Relaxed structures: Fm-3m Al(111) on P-3m1 NiTe2(0001)

13 cells of Al(111) on 7 of NiTe2(0001), with [13-4] along [5-4-10]; the film is strained by +0.4% and +0.4% in the plane and −0.2% along its normal. The learned potential PET-MAD placed the film on the substrate, for up to three pairs of terminations. DFT then relaxed up to 6 Å on each side of the interface, with the rest of the substrate held and the rest of the film rigid, and the same atoms of each slab alone.

The interface (Al78Ni21Te42), relaxed in r2SCAN+rVV10:
141
Lattice="-1.9245 10.0001 0 -7.6981 -6.6667 0 0 0 40.96" pbc="T T F"
Te -7.698 -2.228 6.791
Te -3.849 -2.228 6.791
Te -5.774 1.106 6.791
Te -1.925 1.106 6.791
Te -7.698 4.439 6.791
Te -3.849 4.439 6.791
Te -1.925 7.772 6.791
Ni -5.773 -3.341 8.118
Ni -7.697 -0.007 8.118
Ni -3.848 -0.007 8.118
Ni -5.773 3.326 8.118
Ni -1.924 3.326 8.118
Ni -3.848 6.659 8.118
Ni -1.924 9.993 8.118
Te -7.699 -4.45 9.397
Te -5.775 -1.116 9.397
Te -1.926 -1.116 9.397
Te -7.699 2.217 9.397
Te -3.85 2.217 9.397
Te -5.775 5.55 9.397
Te -1.926 5.55 9.397
Te -7.698 -2.222 12.131
Te -3.849 -2.222 12.131
Te -5.773 1.111 12.131
Te -1.924 1.111 12.131
Te -7.698 4.444 12.131
Te -3.849 4.444 12.131
Te -1.925 7.778 12.131
Ni -5.773 -3.333 13.433
Ni -7.698 0 13.433
Ni -3.849 0 13.433
Ni 0 0 13.433
Ni -5.773 3.333 13.433
Ni -1.925 3.333 13.433
Ni -3.849 6.667 13.433
Te -7.698 -4.445 14.735
Te -5.774 -1.111 14.735
Te -1.924 -1.111 14.735
Te -7.698 2.222 14.735
Te -3.849 2.222 14.735
Te -5.773 5.556 14.735
Te -1.924 5.556 14.735
Te -7.715 4.426 17.268
Te -7.745 -2.201 17.408
Te -3.873 -2.215 17.395
Te -5.767 1.083 17.393
Te -1.969 1.07 17.404
Te -3.831 4.432 17.403
Te -1.962 7.725 17.401
Ni -5.8 -3.356 18.616
Ni -5.79 3.324 18.621
Ni -1.93 9.977 18.618
Ni -7.719 -0.014 18.712
Ni -3.869 -0.024 18.748
Ni -1.945 3.32 18.712
Ni -3.864 6.646 18.712
Te -7.681 -4.493 19.926
Te -7.712 2.246 19.932
Te -5.835 5.51 19.934
Te -5.802 -1.145 20.088
Te -1.947 -1.149 20.1
Te -3.861 2.191 20.106
Te -1.948 5.527 20.223
Al -7.125 -4.629 22.646
Al -5.481 -2.336 22.677
Al -8.294 -2.083 22.695
Al -1.039 -0.255 22.685
Al -3.863 -0.015 22.72
Al -6.668 0.236 22.696
Al -2.247 2.292 22.667
Al -5.068 2.551 22.687
Al -7.852 2.802 22.658
Al -3.442 4.865 22.698
Al -6.229 5.122 22.658
Al -1.778 7.186 22.713
Al -4.6 7.436 22.689
Al -4.135 -3.282 25.021
Al -6.951 -3.021 25.023
Al -2.506 -0.965 25.002
Al -5.334 -0.713 25.008
Al -8.146 -0.457 25.017
Al -0.883 1.36 25.015
Al -3.7 1.613 25.002
Al -6.526 1.859 25.021
Al -9.321 2.12 25.028
Al -2.074 3.921 25.013
Al -4.893 4.169 25.028
Al -7.698 4.422 25.02
Al -3.249 6.471 25.015
Al -7.254 -6.265 27.307
Al -5.626 -3.958 27.307
Al -3.997 -1.65 27.307
Al -6.81 -1.393 27.307
Al -2.369 0.658 27.307
Al -5.182 0.914 27.307
Al -7.994 1.171 27.307
Al -0.741 2.966 27.307
Al -3.553 3.222 27.307
Al -6.366 3.478 27.307
Al -1.925 5.53 27.307
Al -4.738 5.786 27.307
Al -3.109 8.094 27.307
Al -7.106 -4.641 29.6
Al -5.478 -2.334 29.6
Al -8.291 -2.077 29.6
Al -1.037 -0.282 29.6
Al -3.849 -0.026 29.6
Al -6.662 0.23 29.6
Al -2.221 2.282 29.6
Al -5.034 2.538 29.6
Al -7.846 2.795 29.6
Al -3.405 4.846 29.6
Al -6.218 5.102 29.6
Al -1.777 7.154 29.6
Al -4.59 7.41 29.6
Al -4.144 -3.278 31.888
Al -6.957 -3.021 31.888
Al -2.516 -0.97 31.888
Al -5.329 -0.713 31.888
Al -8.141 -0.457 31.888
Al -0.887 1.338 31.888
Al -3.7 1.594 31.888
Al -6.513 1.851 31.888
Al -9.326 2.107 31.888
Al -2.072 3.902 31.888
Al -4.884 4.159 31.888
Al -7.697 4.415 31.888
Al -3.256 6.466 31.888
Al -7.257 -6.273 34.201
Al -5.628 -3.965 34.201
Al -4 -1.658 34.201
Al -6.813 -1.401 34.201
Al -2.372 0.65 34.201
Al -5.184 0.906 34.201
Al -7.997 1.163 34.201
Al -0.743 2.958 34.201
Al -3.556 3.214 34.201
Al -6.369 3.471 34.201
Al -1.927 5.522 34.201
Al -4.74 5.778 34.201
Al -3.112 8.086 34.201

The strained slab of Fm-3m Al(111) alone (Al78), relaxed in r2SCAN+rVV10:
78
Lattice="-1.9245 10.0001 0 -7.6981 -6.6667 0 0 0 25.6" pbc="T T F"
Al -7.129 -4.642 7.059
Al -5.5 -2.334 7.059
Al -8.313 -2.078 7.059
Al -1.059 -0.283 7.059
Al -3.872 -0.026 7.059
Al -6.685 0.23 7.059
Al -2.243 2.281 7.059
Al -5.056 2.538 7.059
Al -7.869 2.794 7.059
Al -3.428 4.845 7.059
Al -6.241 5.102 7.059
Al -1.799 7.153 7.059
Al -4.612 7.41 7.059
Al -4.157 -3.279 9.384
Al -6.97 -3.023 9.384
Al -2.528 -0.972 9.384
Al -5.341 -0.715 9.384
Al -8.154 -0.459 9.384
Al -0.9 1.336 9.384
Al -3.713 1.593 9.384
Al -6.526 1.849 9.384
Al -9.338 2.105 9.384
Al -2.084 3.9 9.384
Al -4.897 4.157 9.384
Al -7.71 4.413 9.384
Al -3.269 6.465 9.384
Al -7.271 -6.264 11.654
Al -5.642 -3.957 11.654
Al -4.014 -1.649 11.654
Al -6.827 -1.393 11.654
Al -2.385 0.659 11.654
Al -5.198 0.915 11.654
Al -8.011 1.172 11.654
Al -0.757 2.966 11.654
Al -3.57 3.223 11.654
Al -6.383 3.479 11.654
Al -1.941 5.531 11.654
Al -4.754 5.787 11.654
Al -3.126 8.095 11.654
Al -7.123 -4.64 13.947
Al -5.494 -2.333 13.947
Al -8.307 -2.076 13.947
Al -1.053 -0.281 13.947
Al -3.866 -0.025 13.947
Al -6.679 0.231 13.947
Al -2.237 2.283 13.947
Al -5.05 2.539 13.947
Al -7.863 2.796 13.947
Al -3.422 4.847 13.947
Al -6.234 5.103 13.947
Al -1.793 7.155 13.947
Al -4.606 7.411 13.947
Al -4.161 -3.277 16.235
Al -6.973 -3.02 16.235
Al -2.532 -0.969 16.235
Al -5.345 -0.712 16.235
Al -8.158 -0.456 16.235
Al -0.904 1.339 16.235
Al -3.717 1.595 16.235
Al -6.529 1.852 16.235
Al -9.342 2.108 16.235
Al -2.088 3.903 16.235
Al -4.901 4.159 16.235
Al -7.714 4.416 16.235
Al -3.272 6.467 16.235
Al -7.273 -6.272 18.548
Al -5.645 -3.964 18.548
Al -4.017 -1.657 18.548
Al -6.829 -1.4 18.548
Al -2.388 0.651 18.548
Al -5.201 0.907 18.548
Al -8.014 1.164 18.548
Al -0.76 2.959 18.548
Al -3.572 3.215 18.548
Al -6.385 3.472 18.548
Al -1.944 5.523 18.548
Al -4.757 5.779 18.548
Al -3.128 8.087 18.548
